Relaxed structures from a DFT study of these cases:
- cleavage on the (100) plane of TiO2 (P42/mnm); rutile-type structure
- the (100) surface of TiO2 (P42/mnm); rutile-type structure, cut between atomic planes 0.50 Å apart, with O outermost on both sides

They can include metastable forms, forms that only their symmetry keeps from distorting, and reference structures, such as a clean host or a free molecule. Many lattices were held, and may come from another functional. Learned potentials proposed many of the starting structures, and made any amorphous part.

The crystal (TiO2), relaxed in r2SCAN with the lattice free:
{"group": "P4_2/mnm", "cell": {"a": 4.597, "c": 2.953}, "sites": [["O", "4f", 0.1953, 0.8047, 0.5], ["Ti", "2a", 0, 0, 0]]}

A slab (16 O and 8 Ti atoms), relaxed in r2SCAN with the first 6 atoms held:
24
Lattice="2.9528 0 0 0 4.5968 0 0 0 31.4" pbc="T T F"
O 1.476 0.898 13.648
Ti 0 0 14.546
O 1.476 3.699 15.444
O 0 1.401 15.947
Ti 1.476 2.298 16.844
O 0 3.196 17.742
O 1.476 1.742 6.345
Ti 1.476 2.396 7.809
O 0 3.468 8.326
O 1.476 0.973 9.135
Ti 0 0.012 9.929
O 1.476 3.629 10.762
O 0 1.364 11.387
Ti 1.476 2.288 12.242
O 0 3.211 13.125
O 1.476 0.912 18.265
Ti 0 4.586 19.148
O 1.476 3.662 20.003
O 0 1.33 20.628
Ti 1.476 2.31 21.461
O 0 3.271 22.255
O 1.476 1.17 23.064
Ti 0 0.097 23.581
O 0 4.04 25.045

A slab (16 O and 8 Ti atoms), relaxed in r2SCAN with the first 6 atoms held:
24
Lattice="2.9528 0 0 0 4.5968 0 0 0 30.4" pbc="T T F"
O 0 1.401 13.145
Ti 1.476 2.298 14.043
O 0 3.196 14.941
O 1.476 0.898 15.444
Ti 0 0 16.341
O 1.476 3.699 17.239
O 1.471 0.596 6.206
Ti 2.949 0.106 7.182
O 1.47 3.511 7.977
O 2.948 1.31 8.558
Ti 1.472 2.355 9.423
O 2.948 3.17 10.32
O 1.473 0.863 10.855
Ti 2.919 0.027 11.758
O 1.477 3.677 12.645
O 2.952 1.378 17.739
Ti 1.51 2.326 18.627
O 0.004 3.162 19.53
O 1.481 0.871 20.065
Ti 0.005 0.056 20.961
O 1.482 3.609 21.826
O 0.006 1.212 22.408
Ti 1.48 2.404 23.203
O 0.005 2.894 24.179

The crystal (TiO2), relaxed in PBEsol with the lattice free:
{"group": "P4_2/mnm", "cell": {"a": 4.592, "c": 2.939}, "sites": [["O", "4f", 0.1955, 0.8045, 0.5], ["Ti", "2a", 0, 0, 0]]}
